Relaxed point defects in Bi3O2Se3 (I4/mmm)

Each is one defect in a periodic cell, named by the atoms that it adds and removes. Nearby atoms may have rearranged, and its site needn't be the most stable one. Unless it was free, the lattice is the bulk crystal's, which may come from another functional.

One O vacancy (Bi48O31Se48), relaxed in r2SCAN+rVV10:
127
Lattice="8.0351 -8.0351 0 8.0351 8.0351 0 6.0263 2.0088 22.3628" pbc="T T T"
Se 10.013 -6.024 1.206
Se 6.045 -2.04 1.181
Se 10.029 -2.039 1.182
Se 14.077 -1.972 1.181
Se 6.04 2.013 1.164
Se 10.032 2.012 1.163
Se 14.092 2.009 1.203
Se 10.024 6.065 1.183
Bi 8.037 -4.026 2.598
Bi 12.059 -4.005 2.586
Bi 4.024 -0.007 2.586
Bi 8.036 0.007 2.587
Bi 12.05 -0.007 2.586
Bi 16.071 0.025 2.603
Bi 8.035 4.018 2.587
Bi 12.048 4.03 2.585
O 5.978 -3.977 3.824
O 10.097 -3.97 3.823
O 4.021 -2.008 3.816
O 8.035 -2.013 3.812
O 12.053 -2.006 3.816
O 2.064 -0.044 3.824
O 6.027 0.002 3.831
O 10.044 0.001 3.831
O 14.01 -0.039 3.825
O 4.03 2.011 3.819
O 8.035 2.011 3.814
O 12.04 2.011 3.821
O 6.028 4.019 3.831
O 10.045 4.019 3.83
O 8.036 6.036 3.813
Bi 10.082 -6.025 5.04
Bi 6.027 -2.009 5.049
Bi 10.046 -2.009 5.049
Bi 14.063 -2.004 5.049
Bi 14.015 2.013 5.048
Bi 10.045 6.031 5.048
Bi 6.032 2.012 5.062
Bi 10.034 2.01 5.061
Se 8.04 -4.047 6.485
Se 12.036 -4.039 6.511
Se 3.997 0.024 6.509
Se 8.034 0.012 6.524
Se 12.075 0.025 6.51
Se 16.072 0.026 6.487
Se 8.036 4.013 6.525
Se 12.074 3.987 6.51
Bi 8.036 -4.02 9.135
Bi 16.073 -0.003 9.138
Bi 12.05 -4.024 9.165
Bi 4.015 0.004 9.163
Bi 8.035 0.001 9.167
Bi 12.062 0.003 9.17
Bi 8.036 4.015 9.168
Bi 12.062 4.009 9.169
Se 10.045 -6.03 9.743
Se 6.027 -2.019 9.719
Se 10.048 -2.017 9.719
Se 14.063 -2.008 9.72
Se 6.024 2.006 9.743
Se 10.046 2.006 9.741
Se 14.06 2.002 9.742
Se 10.051 6.024 9.72
Se 12.054 -4.016 12.618
Se 8.034 0.003 12.625
Se 12.051 0.003 12.617
Se 16.071 0.003 12.617
Se 8.034 4.018 12.625
Se 12.051 4.02 12.617
Se 16.07 4.019 12.617
Se 12.054 8.038 12.616
Bi 10.04 -2.013 13.194
Bi 14.063 -2.006 13.194
Bi 6.024 2.008 13.198
Bi 10.042 2.008 13.197
Bi 14.066 2.008 13.192
Bi 18.073 2.008 13.194
Bi 10.04 6.03 13.194
Bi 14.063 6.024 13.194
Se 10.045 -2.013 15.843
Se 14.059 -2.011 15.843
Se 6.023 2.006 15.843
Se 10.045 2.005 15.844
Se 14.059 2.007 15.844
Se 18.079 2.005 15.844
Se 10.043 6.024 15.842
Se 14.06 6.022 15.842
Bi 12.052 -4.021 17.308
Bi 8.035 -0.003 17.311
Bi 12.053 -0.003 17.312
Bi 16.07 -0.002 17.311
Bi 8.035 4.014 17.308
Bi 12.053 4.014 17.308
Bi 16.069 4.014 17.308
Bi 12.053 8.032 17.312
O 12.051 -2.012 18.537
O 16.071 -2.012 18.536
O 14.061 -0.006 18.55
O 8.036 2.008 18.536
O 12.052 2.006 18.536
O 16.07 2.006 18.535
O 20.086 2.008 18.537
O 10.04 4.015 18.549
O 14.061 4.015 18.544
O 18.08 4.015 18.549
O 12.052 6.025 18.536
O 16.07 6.025 18.535
O 14.062 8.035 18.549
O 14.062 -4.02 18.551
O 10.043 -0.004 18.552
O 18.078 -0.003 18.551
Bi 10.047 -2.014 19.778
Bi 14.061 -2.016 19.78
Bi 6.026 2.011 19.781
Bi 10.038 2.01 19.779
Bi 14.06 2.009 19.777
Bi 18.082 2.009 19.778
Bi 10.039 6.021 19.778
Bi 14.06 6.021 19.777
Se 12.042 -4.02 21.213
Se 8.034 -0.002 21.205
Se 12.055 -0.005 21.203
Se 16.07 -0.004 21.203
Se 8.043 4.015 21.213
Se 12.058 4.015 21.185
Se 16.064 4.012 21.184
Se 12.052 8.032 21.202

One O vacancy (Bi48O31Se48, charge +2), relaxed in r2SCAN+rVV10:
127
Lattice="8.0351 -8.0351 0 8.0351 8.0351 0 6.0263 2.0088 22.3628" pbc="T T T"
Se 10.034 -6.021 1.217
Se 6.057 -2.046 1.17
Se 10.022 -2.044 1.168
Se 14.082 -1.971 1.169
Se 6.022 2.012 1.176
Se 10.052 2.007 1.177
Se 14.068 2.007 1.217
Se 10.02 6.069 1.174
Bi 8.067 -3.815 2.449
Bi 16.035 -0.199 2.454
Bi 12.029 -4.046 2.63
Bi 4.002 0.023 2.624
Bi 8.033 0.049 2.578
Bi 12.076 0.032 2.631
Bi 8.04 3.973 2.578
Bi 12.071 4 2.623
O 10.04 -4.032 3.831
O 4.016 -2.005 3.821
O 8.029 -1.996 3.787
O 12.056 -2.007 3.826
O 6.043 0.012 3.844
O 10.024 0.005 3.843
O 14.074 0.02 3.832
O 8.037 2.01 3.826
O 6.05 4.012 3.843
O 10.031 4.007 3.845
O 8.045 6.016 3.787
O 6.013 -4.053 3.854
O 2.022 0.045 3.858
O 4.063 2.011 3.869
O 12.01 2.007 3.867
Bi 6.041 -2.021 5.042
Bi 10.042 -2.027 5.046
Bi 14.065 -1.995 5.047
Bi 10.032 6.038 5.043
Bi 6.098 2.014 5.102
Bi 9.977 2.004 5.102
Bi 10.324 -6.073 5.269
Bi 13.784 2.052 5.268
Se 8.032 -4.062 6.441
Se 16.076 0.038 6.447
Se 12.054 -4.027 6.541
Se 8.033 -0.014 6.526
Se 12.062 0.014 6.542
Se 8.04 4.032 6.521
Se 4.017 0.023 6.559
Se 12.058 3.995 6.557
Bi 8.035 -4.01 9.099
Bi 16.081 -0.007 9.105
Bi 12.049 -4.023 9.24
Bi 8.035 0.004 9.193
Bi 12.06 0.007 9.243
Bi 8.043 4.012 9.19
Bi 4.011 0.013 9.271
Bi 12.062 4.003 9.267
Se 10.032 -6.028 9.699
Se 6.03 -2.013 9.704
Se 10.039 -2.014 9.698
Se 14.072 -2.012 9.701
Se 6.03 2.009 9.728
Se 10.045 2.003 9.731
Se 14.079 2.008 9.697
Se 10.046 6.018 9.704
Se 12.054 -4.015 12.592
Se 8.034 0 12.593
Se 12.055 0.001 12.587
Se 16.073 0 12.561
Se 8.036 4.02 12.595
Se 12.056 4.016 12.592
Se 16.07 4.019 12.565
Se 12.053 8.037 12.59
Bi 10.033 -2.011 13.194
Bi 14.071 -2.002 13.195
Bi 6.034 2.008 13.199
Bi 10.036 2.002 13.198
Bi 14.078 2.002 13.195
Bi 18.063 2.008 13.194
Bi 10.031 6.031 13.194
Bi 14.075 6.024 13.195
Se 10.04 -2.01 15.838
Se 14.062 -2.01 15.836
Se 6.025 2.006 15.841
Se 10.045 2.006 15.842
Se 14.062 2.005 15.837
Se 18.074 2.009 15.835
Se 10.044 6.023 15.837
Se 14.061 6.022 15.84
Bi 12.049 -4.02 17.284
Bi 8.036 -0.005 17.298
Bi 12.05 0 17.298
Bi 16.071 0.001 17.297
Bi 8.037 4.016 17.285
Bi 12.055 4.015 17.295
Bi 16.066 4.015 17.292
Bi 12.05 8.031 17.299
O 14.06 -4.019 18.532
O 12.049 -2.016 18.526
O 16.072 -2.015 18.527
O 10.043 -0.003 18.548
O 14.06 -0.008 18.54
O 18.078 -0.002 18.547
O 8.037 2.013 18.528
O 12.051 2.007 18.53
O 16.069 2.007 18.529
O 20.084 2.012 18.527
O 10.041 4.017 18.541
O 14.06 4.015 18.54
O 18.08 4.014 18.539
O 12.051 6.025 18.53
O 16.07 6.024 18.53
O 14.06 8.038 18.541
Bi 14.057 -2.023 19.747
Bi 6.027 2.018 19.748
Bi 10.046 -2.02 19.758
Bi 10.036 2.015 19.758
Bi 14.058 2.009 19.758
Bi 18.083 2.018 19.754
Bi 10.035 6.013 19.756
Bi 14.06 6.022 19.759
Se 12.042 -4.025 21.229
Se 8.026 0.014 21.197
Se 12.061 -0.022 21.194
Se 16.055 -0.017 21.193
Se 8.041 4.019 21.228
Se 12.06 4.014 21.197
Se 16.06 4.014 21.197
Se 12.069 8.051 21.193

One O vacancy (Bi48O31Se48, charge +1, atomic moments summing to 0.6 μB), relaxed in r2SCAN+rVV10:
127
Lattice="8.0351 -8.0351 0 8.0351 8.0351 0 6.0263 2.0088 22.3628" pbc="T T T"
Se 10.02 -6.029 1.206
Se 6.045 -2.052 1.179
Se 10.027 -2.053 1.179
Se 14.081 -1.971 1.18
Se 6.032 2.007 1.167
Se 10.04 2.007 1.168
Se 14.08 2.003 1.204
Se 10.021 6.065 1.182
Bi 8.033 -3.939 2.522
Bi 16.068 -0.088 2.523
Bi 12.048 -4.03 2.599
Bi 4.018 0.002 2.599
Bi 8.036 0.017 2.575
Bi 12.057 0 2.601
Bi 8.035 3.99 2.576
Bi 12.053 4.006 2.6
O 5.998 -4.021 3.83
O 10.077 -4.017 3.83
O 4.019 -2.013 3.817
O 8.034 -2.015 3.793
O 12.055 -2.013 3.817
O 2.044 -0.006 3.833
O 6.04 -0.002 3.834
O 10.032 -0.003 3.834
O 14.031 -0.007 3.831
O 4.056 2.005 3.843
O 8.036 2.005 3.814
O 12.016 2.005 3.843
O 6.041 4.009 3.835
O 10.032 4.009 3.834
O 8.037 6.026 3.793
Bi 6.035 -2.023 5.043
Bi 10.041 -2.026 5.042
Bi 14.068 -2.004 5.043
Bi 10.04 6.033 5.043
Bi 6.072 2.006 5.079
Bi 9.999 2.004 5.079
Bi 10.227 -6.035 5.16
Bi 13.88 2.006 5.16
Se 8.039 -4.062 6.46
Se 12.042 -4.046 6.528
Se 4.002 0.022 6.524
Se 8.04 -0.011 6.523
Se 12.069 0.021 6.523
Se 16.075 0.031 6.462
Se 8.036 4.021 6.522
Se 12.072 3.987 6.525
Bi 8.036 -4.016 9.109
Bi 16.07 -0.01 9.111
Bi 12.046 -4.032 9.204
Bi 4.011 0.007 9.202
Bi 8.038 -0.002 9.173
Bi 12.066 0.008 9.202
Bi 8.038 4.009 9.173
Bi 12.066 3.999 9.203
Se 10.036 -6.032 9.712
Se 6.029 -2.016 9.709
Se 10.047 -2.016 9.708
Se 14.065 -2.017 9.707
Se 6.03 2.003 9.732
Se 10.045 2.003 9.729
Se 14.071 2.004 9.716
Se 10.047 6.018 9.705
Se 12.052 -4.016 12.6
Se 8.035 -0.002 12.607
Se 12.053 -0.002 12.602
Se 16.072 -0.001 12.589
Se 8.035 4.019 12.607
Se 12.053 4.02 12.601
Se 16.072 4.018 12.588
Se 12.053 8.034 12.6
Bi 10.035 -2.016 13.195
Bi 14.068 -2.007 13.196
Bi 6.028 2.008 13.198
Bi 10.04 2.007 13.197
Bi 14.073 2.007 13.193
Bi 18.067 2.007 13.195
Bi 10.036 6.03 13.196
Bi 14.068 6.02 13.195
Se 10.044 -2.013 15.84
Se 14.059 -2.008 15.84
Se 6.025 2.005 15.842
Se 10.045 2.004 15.842
Se 14.059 2.007 15.841
Se 18.078 2.008 15.84
Se 10.044 6.025 15.84
Se 14.06 6.021 15.841
Bi 12.051 -4.02 17.297
Bi 8.036 -0.005 17.306
Bi 12.052 -0.001 17.307
Bi 16.071 0 17.305
Bi 8.037 4.015 17.295
Bi 12.055 4.014 17.301
Bi 16.067 4.015 17.3
Bi 12.053 8.03 17.306
O 14.062 -4.02 18.54
O 12.05 -2.014 18.532
O 16.073 -2.014 18.531
O 14.061 -0.008 18.546
O 8.038 2.009 18.532
O 12.053 2.006 18.533
O 16.07 2.007 18.533
O 20.086 2.009 18.532
O 10.041 4.015 18.544
O 14.061 4.015 18.542
O 18.08 4.015 18.543
O 12.053 6.025 18.533
O 16.069 6.025 18.533
O 14.061 8.037 18.546
O 10.043 -0.003 18.551
O 18.079 -0.002 18.55
Bi 10.048 -2.019 19.768
Bi 14.06 -2.021 19.765
Bi 6.026 2.017 19.765
Bi 10.036 2.014 19.769
Bi 14.06 2.009 19.768
Bi 18.083 2.014 19.768
Bi 10.037 6.016 19.768
Bi 14.06 6.022 19.767
Se 12.038 -4.021 21.213
Se 8.028 0.005 21.205
Se 12.057 -0.015 21.201
Se 16.065 -0.012 21.201
Se 8.048 4.016 21.214
Se 12.06 4.013 21.188
Se 16.062 4.014 21.189
Se 12.061 8.042 21.203

One O vacancy (Bi48O31Se48, charge +2), relaxed in HSE06:
127
Lattice="8.0351 -8.0351 0 8.0351 8.0351 0 6.0263 2.0088 22.3628" pbc="T T T"
Se 10.026 -6.001 1.208
Se 6.057 -2.036 1.158
Se 10.008 -2.036 1.155
Se 14.088 -1.946 1.157
Se 6.029 2.032 1.171
Se 10.031 2.023 1.169
Se 14.067 2.023 1.209
Se 10.005 6.091 1.163
Bi 8.068 -3.747 2.417
Bi 16.016 -0.224 2.413
Bi 12 -4.025 2.645
Bi 3.974 0.047 2.637
Bi 8.023 0.088 2.575
Bi 12.085 0.058 2.643
Bi 8.031 3.983 2.576
Bi 12.079 4.023 2.638
O 10.043 -3.977 3.825
O 4.009 -1.984 3.822
O 8.018 -1.978 3.78
O 12.045 -1.983 3.833
O 6.036 0.04 3.845
O 10.013 0.035 3.844
O 14.05 0.008 3.823
O 8.027 2.034 3.829
O 6.043 4.032 3.845
O 10.018 4.025 3.845
O 8.038 6.044 3.78
O 5.984 -4.009 3.862
O 2.035 0.041 3.864
O 4.037 2.037 3.879
O 12.018 2.028 3.879
Bi 6.033 -2.009 5.02
Bi 10.036 -2.012 5.027
Bi 14.053 -1.962 5.027
Bi 10.024 6.071 5.021
Bi 6.095 2.039 5.099
Bi 9.96 2.023 5.099
Bi 10.349 -6.069 5.306
Bi 13.745 2.083 5.303
Se 8.027 -4.046 6.464
Se 8.024 0.024 6.535
Se 16.075 0.059 6.466
Se 8.032 4.035 6.538
Se 12.03 -4.016 6.565
Se 4.006 0.044 6.584
Se 12.066 0.041 6.564
Se 12.058 4.01 6.583
Bi 8.03 -3.985 9.095
Bi 16.077 -0.006 9.099
Bi 12.038 -4.012 9.249
Bi 8.032 0.021 9.184
Bi 12.064 0.023 9.25
Bi 8.036 4.022 9.185
Bi 3.998 0.038 9.285
Bi 12.068 4.006 9.282
Se 6.025 -2.001 9.642
Se 10.04 -2 9.643
Se 14.065 -2.005 9.644
Se 14.083 2.014 9.647
Se 10.046 6.027 9.644
Se 10.025 -6.015 9.652
Se 6.03 2.019 9.685
Se 10.041 2.012 9.685
Se 12.05 -4.012 12.64
Se 12.056 0.004 12.64
Se 16.07 0.004 12.636
Se 12.055 4.02 12.636
Se 16.071 4.021 12.632
Se 12.051 8.04 12.636
Se 8.035 0.004 12.651
Se 8.035 4.024 12.65
Bi 10.041 -2.021 13.194
Bi 14.069 -2.017 13.196
Bi 6.033 2.006 13.197
Bi 10.043 2 13.198
Bi 14.073 2 13.197
Bi 18.073 2.004 13.195
Bi 10.039 6.019 13.192
Bi 14.073 6.014 13.194
Se 10.052 -2.033 15.821
Se 14.067 -2.031 15.821
Se 6.034 1.987 15.825
Se 10.055 1.986 15.827
Se 14.067 1.986 15.823
Se 18.086 1.985 15.821
Se 10.054 6.005 15.819
Se 14.066 6.004 15.822
Bi 12.057 -4.046 17.288
Bi 8.046 -0.032 17.305
Bi 12.057 -0.025 17.307
Bi 16.081 -0.024 17.305
Bi 8.045 3.99 17.287
Bi 12.065 3.99 17.299
Bi 16.073 3.989 17.295
Bi 12.057 8.004 17.308
O 14.07 -4.046 18.525
O 12.054 -2.045 18.527
O 16.085 -2.044 18.526
O 10.051 -0.029 18.55
O 14.069 -0.037 18.537
O 18.087 -0.029 18.548
O 8.05 1.989 18.526
O 12.06 1.98 18.527
O 16.078 1.979 18.526
O 20.09 1.987 18.527
O 10.052 3.991 18.54
O 14.07 3.988 18.536
O 18.087 3.987 18.539
O 12.062 5.999 18.527
O 16.078 5.998 18.525
O 14.07 8.015 18.538
Bi 14.067 -2.052 19.739
Bi 6.037 1.992 19.739
Bi 14.068 1.983 19.75
Bi 18.095 1.995 19.749
Bi 10.043 5.979 19.75
Bi 10.056 -2.052 19.752
Bi 10.044 1.991 19.752
Bi 14.071 5.991 19.751
Se 12.046 -4.04 21.236
Se 8.021 0.004 21.204
Se 12.078 -0.047 21.197
Se 16.052 -0.049 21.197
Se 8.052 4.005 21.236
Se 12.075 3.997 21.206
Se 16.059 3.998 21.204
Se 12.089 8.041 21.199

One O vacancy (Bi48O31Se48, charge +1, atomic moments summing to 0.6 μB), relaxed in HSE06:
127
Lattice="8.0351 -8.0351 0 8.0351 8.0351 0 6.0263 2.0088 22.3628" pbc="T T T"
Se 10.009 -6.018 1.205
Se 6.049 -2.05 1.175
Se 10.014 -2.051 1.175
Se 14.084 -1.946 1.174
Se 6.037 2.02 1.163
Se 10.027 2.018 1.163
Se 14.088 2.016 1.204
Se 10.016 6.084 1.176
Bi 8.028 -3.893 2.512
Bi 16.063 -0.096 2.512
Bi 12.034 -4.005 2.615
Bi 4.003 0.018 2.615
Bi 8.03 0.041 2.582
Bi 12.057 0.017 2.616
Bi 8.03 4.008 2.582
Bi 12.057 4.029 2.616
O 5.982 -3.994 3.833
O 10.078 -3.989 3.832
O 4.013 -1.995 3.818
O 8.028 -2.001 3.792
O 12.046 -1.993 3.819
O 2.046 0.002 3.834
O 6.036 0.019 3.836
O 10.021 0.019 3.836
O 14.016 0.001 3.832
O 4.043 2.025 3.849
O 8.029 2.025 3.816
O 6.036 4.029 3.836
O 10.024 4.027 3.835
O 8.031 6.049 3.793
O 12.016 2.023 3.851
Bi 6.027 -2.013 5.03
Bi 10.034 -2.015 5.03
Bi 14.06 -1.977 5.031
Bi 10.035 6.058 5.03
Bi 6.07 2.025 5.076
Bi 9.988 2.022 5.077
Bi 10.246 -6.018 5.175
Bi 13.846 2.021 5.177
Se 8.031 -4.055 6.465
Se 12.028 -4.037 6.533
Se 3.993 0.038 6.53
Se 8.03 0.014 6.527
Se 12.068 0.037 6.533
Se 16.07 0.053 6.467
Se 8.03 4.028 6.527
Se 12.07 3.996 6.534
Bi 8.035 -3.998 9.099
Bi 16.071 -0.012 9.101
Bi 12.038 -4.027 9.196
Bi 4.002 0.018 9.194
Bi 8.032 0.011 9.163
Bi 12.065 0.018 9.196
Bi 8.032 4.015 9.164
Bi 12.064 4.007 9.198
Se 10.029 -6.028 9.672
Se 6.026 -2.008 9.65
Se 10.041 -2.007 9.65
Se 14.061 -2.006 9.65
Se 6.024 2.007 9.686
Se 10.042 2.007 9.688
Se 14.077 2.009 9.67
Se 10.04 6.025 9.651
Se 12.051 -4.016 12.644
Se 12.053 0.004 12.64
Se 16.067 0.004 12.646
Se 12.052 4.018 12.641
Se 16.068 4.019 12.646
Se 12.05 8.038 12.64
Se 8.033 0.002 12.653
Se 8.033 4.019 12.655
Bi 10.041 -2.016 13.202
Bi 14.065 -2.014 13.203
Bi 6.03 2.002 13.206
Bi 10.043 2.002 13.206
Bi 14.067 2.002 13.205
Bi 18.076 2.002 13.205
Bi 10.042 6.021 13.202
Bi 14.066 6.019 13.201
Se 10.05 -2.029 15.831
Se 14.067 -2.026 15.831
Se 6.032 1.991 15.835
Se 10.055 1.991 15.835
Se 14.068 1.993 15.833
Se 18.086 1.992 15.833
Se 10.053 6.009 15.831
Se 14.067 6.006 15.831
Bi 12.059 -4.04 17.299
Bi 8.044 -0.025 17.311
Bi 12.059 -0.021 17.312
Bi 16.079 -0.02 17.312
Bi 8.044 3.995 17.298
Bi 12.063 3.994 17.304
Bi 16.075 3.994 17.303
Bi 12.059 8.01 17.312
O 14.07 -4.041 18.538
O 12.056 -2.037 18.532
O 16.082 -2.037 18.531
O 10.051 -0.024 18.549
O 14.069 -0.03 18.544
O 18.086 -0.024 18.55
O 8.047 1.99 18.531
O 12.061 1.985 18.532
O 16.077 1.985 18.531
O 20.091 1.99 18.532
O 10.049 3.994 18.544
O 14.069 3.993 18.542
O 18.087 3.994 18.544
O 12.061 6.003 18.532
O 16.076 6.003 18.531
O 14.069 8.017 18.544
Bi 10.056 -2.041 19.758
Bi 14.068 -2.042 19.755
Bi 6.033 1.994 19.755
Bi 10.043 1.993 19.758
Bi 14.068 1.988 19.759
Bi 18.092 1.993 19.758
Bi 10.043 5.994 19.758
Bi 14.068 5.999 19.759
Se 12.045 -4.033 21.225
Se 8.03 0.001 21.211
Se 12.065 -0.036 21.209
Se 16.067 -0.037 21.209
Se 8.051 4.001 21.226
Se 12.068 4 21.196
Se 16.063 4.002 21.197
Se 12.068 8.037 21.209

One O vacancy (Bi48O31Se48), relaxed in HSE06:
127
Lattice="8.0351 -8.0351 0 8.0351 8.0351 0 6.0263 2.0088 22.3628" pbc="T T T"
Se 9.998 -6.011 1.204
Se 6.046 -2.035 1.174
Se 10.02 -2.031 1.176
Se 14.073 -1.956 1.176
Se 6.041 2.026 1.156
Se 10.02 2.025 1.157
Se 14.097 2.022 1.203
Se 10.024 6.077 1.176
Bi 8.032 -3.999 2.596
Bi 12.051 -3.979 2.597
Bi 4.019 0.006 2.597
Bi 8.03 0.028 2.595
Bi 12.044 0.007 2.599
Bi 16.067 0.044 2.61
Bi 8.03 4.043 2.595
Bi 12.045 4.053 2.598
O 5.971 -3.963 3.827
O 10.092 -3.951 3.825
O 4.017 -1.992 3.816
O 8.028 -1.995 3.813
O 12.045 -1.987 3.817
O 2.067 -0.031 3.825
O 6.022 0.02 3.832
O 10.034 0.021 3.832
O 13.996 -0.021 3.829
O 4.022 2.03 3.818
O 8.028 2.032 3.814
O 12.033 2.03 3.823
O 6.021 4.041 3.831
O 10.037 4.039 3.83
O 8.03 6.058 3.818
Bi 10.094 -6.009 5.043
Bi 6.023 -1.998 5.04
Bi 10.037 -1.996 5.041
Bi 14.057 -1.98 5.042
Bi 10.038 6.053 5.041
Bi 6.026 2.03 5.057
Bi 10.024 2.029 5.057
Bi 13.977 2.027 5.061
Se 8.031 -4.046 6.484
Se 12.028 -4.032 6.516
Se 3.994 0.041 6.514
Se 8.028 0.026 6.531
Se 12.07 0.044 6.518
Se 16.067 0.053 6.486
Se 8.031 4.022 6.532
Se 12.07 3.999 6.519
Bi 8.033 -4.007 9.122
Bi 16.07 0 9.123
Bi 12.046 -4.018 9.152
Bi 4.011 0.012 9.15
Bi 8.031 0.012 9.156
Bi 12.059 0.013 9.156
Bi 8.031 4.017 9.157
Bi 12.059 4.014 9.158
Se 10.036 -6.028 9.694
Se 6.024 -2.014 9.668
Se 10.04 -2.013 9.665
Se 14.06 -2.004 9.666
Se 6.022 2.007 9.696
Se 10.042 2.007 9.696
Se 14.068 2.007 9.696
Se 10.042 6.03 9.664
Se 12.057 -4.014 12.666
Se 8.039 0.001 12.674
Se 12.055 0.003 12.667
Se 16.073 0.005 12.668
Se 8.038 4.022 12.673
Se 12.054 4.021 12.665
Se 16.074 4.019 12.667
Se 12.057 8.037 12.668
Bi 10.045 -2.016 13.206
Bi 14.067 -2.013 13.207
Bi 6.031 2.002 13.208
Bi 10.045 2.002 13.208
Bi 14.068 2.003 13.207
Bi 18.081 2.003 13.208
Bi 10.045 6.023 13.206
Bi 14.067 6.02 13.205
Se 10.052 -2.028 15.836
Se 14.067 -2.025 15.837
Se 6.032 1.991 15.84
Se 10.053 1.993 15.839
Se 14.067 1.994 15.839
Se 18.086 1.992 15.839
Se 10.052 6.009 15.836
Se 14.067 6.006 15.836
Bi 12.059 -4.04 17.313
Bi 8.041 -0.023 17.316
Bi 12.059 -0.021 17.316
Bi 16.076 -0.02 17.316
Bi 8.041 3.996 17.313
Bi 12.059 3.995 17.311
Bi 16.077 3.995 17.311
Bi 12.059 8.013 17.317
O 12.057 -2.033 18.536
O 16.078 -2.033 18.536
O 14.068 -0.026 18.547
O 8.043 1.988 18.536
O 12.057 1.986 18.535
O 16.077 1.986 18.534
O 20.092 1.988 18.537
O 10.046 3.995 18.549
O 14.068 3.995 18.543
O 18.088 3.995 18.549
O 12.058 6.005 18.534
O 16.077 6.004 18.534
O 14.068 8.015 18.547
O 14.068 -4.041 18.55
O 10.05 -0.023 18.55
O 18.085 -0.023 18.55
Bi 10.052 -2.034 19.768
Bi 14.066 -2.035 19.77
Bi 6.031 1.988 19.771
Bi 10.044 1.989 19.768
Bi 14.066 1.989 19.767
Bi 18.088 1.988 19.768
Bi 10.045 6.001 19.768
Bi 14.066 6 19.767
Se 12.054 -4.032 21.225
Se 8.038 -0.011 21.209
Se 12.058 -0.021 21.207
Se 16.071 -0.02 21.208
Se 8.039 4.001 21.224
Se 12.064 4.003 21.189
Se 16.063 4.002 21.19
Se 12.055 8.025 21.209

O in place of one Se atom (Bi48O33Se47), loosely relaxed in r2SCAN+rVV10:
128
Lattice="8.0349 -8.0349 0 8.0349 8.0349 0 6.0262 2.0087 22.3652" pbc="T T T"
Se 10.048 -5.977 1.183
Se 6.009 -1.975 1.184
Se 10.055 -1.979 1.185
Se 14.072 -1.982 1.183
Se 6.017 2.008 1.187
Se 10.05 2.009 1.184
Se 14.049 2.058 1.183
Se 10.024 6.058 1.186
Bi 8.035 -3.976 2.602
Bi 12.104 -3.957 2.614
Bi 4.001 -0.003 2.623
Bi 8.035 0.005 2.616
Bi 12.07 0.001 2.621
Bi 16.067 0.088 2.609
Bi 8.037 4.005 2.595
Bi 11.998 4.082 2.615
O 8.036 -5.981 3.834
O 10.057 -3.995 3.85
O 4.014 -1.983 3.845
O 12.067 -1.983 3.848
O 6.011 0.005 3.849
O 10.059 0.005 3.848
O 3.997 2.034 3.841
O 8.034 2.004 3.842
O 12.076 2.034 3.841
O 8.033 6.029 3.796
O 6.013 -3.997 3.85
O 8.035 -1.995 3.854
O 1.969 0.015 3.878
O 14.099 0.015 3.877
O 6.049 4.013 3.855
O 10.019 4.01 3.852
Bi 10.089 -5.93 5.049
Bi 5.988 -1.971 5.077
Bi 10.076 -1.968 5.077
Bi 14.192 -1.92 5.124
Bi 6.03 2.047 5.08
Bi 10.039 2.05 5.081
Bi 14.015 2.106 5.051
Bi 9.89 6.127 5.135
O 16.084 -0.703 6.269
Se 12.049 -4.038 6.533
Se 8.036 -0.02 6.549
Se 8.038 3.921 6.544
Se 12.058 3.998 6.534
Se 8.04 -4.096 6.58
Se 3.936 -0.005 6.559
Se 12.137 0 6.562
Bi 16.073 -0.187 8.29
Bi 8.035 -4.089 9.227
Bi 12.01 -4.08 9.182
Bi 8.036 -0.061 9.188
Bi 3.996 -0.046 9.214
Bi 12.082 -0.048 9.216
Bi 8.035 3.937 9.208
Bi 12.101 3.952 9.18
Se 14.187 -1.887 9.56
Se 9.923 6.148 9.561
Se 10.048 -6.017 9.711
Se 6.021 -1.996 9.735
Se 10.048 -1.994 9.735
Se 6.021 2.019 9.747
Se 10.054 2.019 9.746
Se 14.055 2.019 9.716
Se 16.065 0.051 12.547
Se 12.065 -3.981 12.623
Se 8.033 0.031 12.642
Se 12.052 0.032 12.629
Se 8.035 4.045 12.613
Se 16.069 4.05 12.643
Se 12.037 4.054 12.623
Se 12.054 8.066 12.627
Bi 10.047 -2 13.194
Bi 14.078 -1.979 13.181
Bi 6.027 2.03 13.199
Bi 10.04 2.029 13.199
Bi 14.071 2.017 13.177
Bi 18.065 2.016 13.177
Bi 14.056 6.034 13.195
Bi 10.022 6.058 13.183
Se 10.046 -2.016 15.845
Se 14.064 -2.011 15.829
Se 6.026 2.002 15.845
Se 10.045 2.002 15.844
Se 14.062 2.001 15.833
Se 18.078 2.002 15.833
Se 10.04 6.026 15.829
Se 14.061 6.019 15.844
Bi 12.051 -4.033 17.313
Bi 8.038 -0.012 17.314
Bi 12.054 -0.009 17.315
Bi 16.069 -0.005 17.312
Bi 8.036 4.002 17.315
Bi 12.056 4.006 17.313
Bi 16.071 4.006 17.311
Bi 12.052 8.025 17.315
O 12.057 -2.018 18.537
O 16.068 -2.017 18.535
O 8.036 2.001 18.542
O 12.055 2.003 18.539
O 16.069 2.002 18.538
O 20.086 2 18.54
O 12.049 6.018 18.54
O 16.072 6.017 18.542
O 14.062 -4.029 18.552
O 10.046 -0.009 18.555
O 14.061 -0.008 18.553
O 18.077 -0.009 18.552
O 10.043 4.009 18.55
O 14.06 4.01 18.552
O 18.08 4.007 18.55
O 14.06 8.024 18.552
Bi 10.049 -2.024 19.783
Bi 14.062 -2.026 19.781
Bi 6.027 1.992 19.785
Bi 10.047 1.997 19.785
Bi 14.062 1.998 19.784
Bi 18.076 1.996 19.784
Bi 10.039 6.012 19.781
Bi 14.062 6.015 19.782
Se 12.059 -4.035 21.205
Se 8.047 -0.013 21.208
Se 12.055 -0.009 21.206
Se 16.068 -0.008 21.207
Se 8.028 4 21.205
Se 12.053 4.011 21.208
Se 16.071 4.01 21.206
Se 12.043 8.023 21.205
